Relaxed surfaces of Sr2Ir3O8 (C2/m)

Miller indices refer to the conventional cell with roughly a = 11.4 Å, b = 6.5 Å, c = 5.5 Å, beta = 111.0°. A slab's termination, or an adsorbate's site, needn't be the most stable one. Unless it was free, the lattice is the bulk crystal's, which may come from another functional.

A (100) slab (12 Ir, 32 O and 8 Sr atoms, net moment 2.8 μB), relaxed in RPBE:
52
Lattice="8.4792 0 0 1.4006 8.3635 0 0 0 25.5138" pbc="T T F"
Sr 7.181 1.533 8.152
Sr 3.642 5.714 8.152
O 5.062 4.036 8.886
O 1.522 8.218 8.886
O 5.1 1.116 9.037
O 7.936 3.517 9.037
O 1.561 5.297 9.037
O 4.397 7.699 9.037
O 2.358 2.222 9.092
O 7.297 6.404 9.092
Ir 1.704 0.474 10.027
Ir 4.189 2.578 10.027
Ir 6.644 4.656 10.027
Ir 9.129 6.76 10.027
Ir 1.166 3.63 10.066
Ir 6.106 7.812 10.066
O 3.48 0.896 11.054
O 0.716 1.924 11.064
O 5.831 3.127 11.055
O 2.923 3.792 11.065
O 8.42 5.078 11.054
O 5.656 6.105 11.064
O 2.292 7.309 11.055
O 7.863 7.974 11.065
Sr 7.145 1.575 12.461
Sr 3.605 5.757 12.461
Sr 2.478 2.082 13.053
Sr 7.418 6.264 13.053
O 0.428 1.734 14.45
O 3.16 4.048 14.449
O 5.367 5.916 14.45
O 8.1 8.229 14.449
O 3.791 0.531 14.459
O 6.142 2.762 14.46
O 8.731 4.712 14.459
O 2.603 6.944 14.46
Ir 8.456 0.028 15.448
Ir 4.917 4.21 15.448
Ir 5.433 1.08 15.487
Ir 7.918 3.184 15.487
Ir 1.894 5.262 15.487
Ir 4.379 7.365 15.487
O 7.265 1.436 16.421
O 3.725 5.618 16.421
O 1.686 0.141 16.477
O 4.522 2.542 16.477
O 6.626 4.323 16.477
O 9.462 6.724 16.477
O 1.021 3.803 16.628
O 5.961 7.985 16.628
Sr 2.441 2.125 17.362
Sr 7.381 6.307 17.362

A (100) slab with H added as an adsorbate (1 H, 12 Ir, 32 O and 8 Sr atoms, net moment 2.9 μB), relaxed in RPBE with the first 26 atoms held:
53
Lattice="8.4792 0 0 1.4006 8.3635 0 0 0 25.5138" pbc="T T F"
Sr 7.185 1.529 6.904
Sr 3.646 5.711 6.904
O 5.065 4.034 7.641
O 1.525 8.216 7.641
O 5.105 1.112 7.793
O 2.362 2.218 7.847
O 7.94 3.512 7.793
O 1.566 5.293 7.793
O 7.302 6.4 7.847
O 4.4 7.693 7.793
Ir 1.708 0.47 8.782
Ir 4.193 2.574 8.782
Ir 1.17 3.626 8.821
Ir 6.648 4.652 8.782
Ir 9.133 6.756 8.782
Ir 6.11 7.808 8.821
O 3.484 0.892 9.808
O 0.72 1.92 9.819
O 5.834 3.125 9.811
O 2.927 3.788 9.82
O 8.424 5.074 9.808
O 5.66 6.102 9.82
O 2.294 7.307 9.811
O 7.867 7.97 9.82
Sr 7.148 1.573 11.214
Sr 3.608 5.754 11.215
Sr 7.426 6.263 11.702
Sr 2.482 2.09 11.82
O 0.362 1.725 13.117
O 3.223 4.105 13.152
O 2.617 6.934 13.219
O 3.794 0.58 13.259
O 6.176 2.758 13.288
O 5.51 5.968 13.324
O 8.032 8.138 13.294
O 8.628 4.843 13.38
Ir 8.465 0.006 14.209
Ir 4.921 4.213 14.231
Ir 5.408 1.105 14.316
Ir 7.971 3.107 14.286
Ir 1.936 5.251 14.273
Ir 4.374 7.409 14.28
O 1.682 0.23 15.167
O 7.293 1.393 15.216
O 3.751 5.626 15.166
Sr 7.34 6.4 15.189
O 4.542 2.581 15.326
O 1.164 3.681 15.313
O 1.154 6.731 15.33
O 5.812 8.147 15.546
O 6.629 4.157 15.581
H 6.305 3.438 16.156
Sr 2.528 2.031 16.298

A (100) slab with CH3 added as an adsorbate (1 C, 3 H, 12 Ir, 32 O and 8 Sr atoms, net moment 1.8 μB), relaxed in RPBE with the first 26 atoms held:
56
Lattice="8.4792 0 0 1.4006 8.3635 0 0 0 25.5138" pbc="T T F"
Sr 7.185 1.529 6.904
Sr 3.646 5.711 6.904
O 5.065 4.034 7.641
O 1.525 8.216 7.641
O 5.105 1.112 7.793
O 2.362 2.218 7.847
O 7.94 3.512 7.793
O 1.566 5.293 7.793
O 7.302 6.4 7.847
O 4.4 7.693 7.793
Ir 1.708 0.47 8.782
Ir 4.193 2.574 8.782
Ir 1.17 3.626 8.821
Ir 6.648 4.652 8.782
Ir 9.133 6.756 8.782
Ir 6.11 7.808 8.821
O 3.484 0.892 9.808
O 0.72 1.92 9.819
O 5.834 3.125 9.811
O 2.927 3.788 9.82
O 8.424 5.074 9.808
O 5.66 6.102 9.82
O 2.294 7.307 9.811
O 7.867 7.97 9.82
Sr 7.148 1.573 11.214
Sr 3.608 5.754 11.215
Sr 7.425 6.25 11.698
Sr 2.466 2.08 11.822
O 3.18 4.118 13.117
O 3.753 0.528 13.241
O 0.348 1.647 13.158
O 6.154 2.743 13.219
O 5.471 5.967 13.269
O 2.573 6.905 13.282
O 8.02 8.086 13.346
O 8.632 4.809 13.386
Ir 4.942 4.197 14.202
Ir 8.441 0.009 14.255
Ir 5.384 1.096 14.283
Ir 7.926 3.124 14.282
Ir 1.958 5.187 14.3
Ir 4.341 7.407 14.301
Sr 7.199 6.366 15.143
O 7.241 1.405 15.187
O 4.432 2.567 15.165
O 3.771 5.59 15.184
O 1.645 0.145 15.281
O 1.13 3.617 15.324
O 6.597 4.139 15.331
O 9.544 6.655 15.557
O 5.788 8.191 15.568
Sr 2.546 1.996 16.31
C 1.468 6.71 16.934
H 2.562 6.694 17.031
H 9.546 7.63 17.388
H 1.053 5.829 17.456

A (100) slab with CH3 added as an adsorbate (1 C, 3 H, 12 Ir, 32 O and 8 Sr atoms, net moment 1 μB), relaxed in RPBE with the first 26 atoms held:
56
Lattice="8.4792 0 0 1.4006 8.3635 0 0 0 25.5138" pbc="T T F"
Sr 7.185 1.529 6.904
Sr 3.646 5.711 6.904
O 5.065 4.034 7.641
O 1.525 8.216 7.641
O 5.105 1.112 7.793
O 2.362 2.218 7.847
O 7.94 3.512 7.793
O 1.566 5.293 7.793
O 7.302 6.4 7.847
O 4.4 7.693 7.793
Ir 1.708 0.47 8.782
Ir 4.193 2.574 8.782
Ir 1.17 3.626 8.821
Ir 6.648 4.652 8.782
Ir 9.133 6.756 8.782
Ir 6.11 7.808 8.821
O 3.484 0.892 9.808
O 0.72 1.92 9.819
O 5.834 3.125 9.811
O 2.927 3.788 9.82
O 8.424 5.074 9.808
O 5.66 6.102 9.82
O 2.294 7.307 9.811
O 7.867 7.97 9.82
Sr 7.148 1.573 11.214
Sr 3.608 5.754 11.215
Sr 7.423 6.256 11.694
Sr 2.442 2.123 11.843
O 3.742 0.586 13.217
O 0.343 1.715 13.162
O 6.164 2.826 13.225
O 3.191 4.126 13.161
O 2.533 6.93 13.223
O 5.465 6.008 13.273
O 7.989 8.147 13.272
O 8.665 4.787 13.38
Ir 8.393 0.021 14.225
Ir 4.932 4.268 14.227
Ir 5.356 1.163 14.262
Ir 7.877 3.156 14.303
Ir 1.926 5.295 14.303
Ir 4.306 7.453 14.262
Sr 7.235 6.476 15.134
O 1.599 0.221 15.204
O 7.202 1.426 15.18
O 4.454 2.638 15.205
O 3.743 5.675 15.181
O 6.593 4.242 15.365
O 9.544 6.741 15.363
O 1.187 3.604 15.522
O 5.742 8.24 15.568
Sr 2.825 1.667 16.434
C 0.901 3.947 16.881
H 8.711 4.811 16.99
H 8.881 3.098 17.387
H 1.838 4.224 17.406

A (100) slab (12 Ir, 32 O and 8 Sr atoms, net moment 1.3 μB), relaxed in RPBE with the first 26 atoms held:
52
Lattice="8.4792 0 0 1.4006 8.3635 0 0 0 25.5138" pbc="T T F"
Sr 7.185 1.529 6.904
Sr 3.646 5.711 6.904
O 5.065 4.034 7.641
O 1.525 8.216 7.641
O 5.105 1.112 7.793
O 2.362 2.218 7.847
O 7.94 3.512 7.793
O 1.566 5.293 7.793
O 7.302 6.4 7.847
O 4.4 7.693 7.793
Ir 1.708 0.47 8.782
Ir 4.193 2.574 8.782
Ir 1.17 3.626 8.821
Ir 6.648 4.652 8.782
Ir 9.133 6.756 8.782
Ir 6.11 7.808 8.821
O 3.484 0.892 9.808
O 0.72 1.92 9.819
O 5.834 3.125 9.811
O 2.927 3.788 9.82
O 8.424 5.074 9.808
O 5.66 6.102 9.82
O 2.294 7.307 9.811
O 7.867 7.97 9.82
Sr 7.148 1.573 11.214
Sr 3.608 5.754 11.215
Sr 7.418 6.251 11.717
Sr 2.464 2.086 11.825
O 0.347 1.682 13.148
O 3.198 4.106 13.141
O 3.764 0.529 13.228
O 6.152 2.746 13.226
O 2.588 6.908 13.23
O 8.651 4.779 13.34
O 5.493 5.956 13.323
O 8.015 8.093 13.323
Ir 4.938 4.199 14.218
Ir 9.837 8.344 14.223
Ir 5.381 1.092 14.279
Ir 7.925 3.124 14.275
Ir 1.923 5.221 14.276
Ir 4.347 7.395 14.283
O 1.653 0.191 15.193
O 7.247 1.39 15.177
O 4.441 2.559 15.181
O 3.747 5.601 15.177
O 1.123 3.654 15.305
O 6.605 4.151 15.332
Sr 7.295 6.375 15.29
O 1.122 6.69 15.333
O 5.788 8.163 15.534
Sr 2.512 2.011 16.309
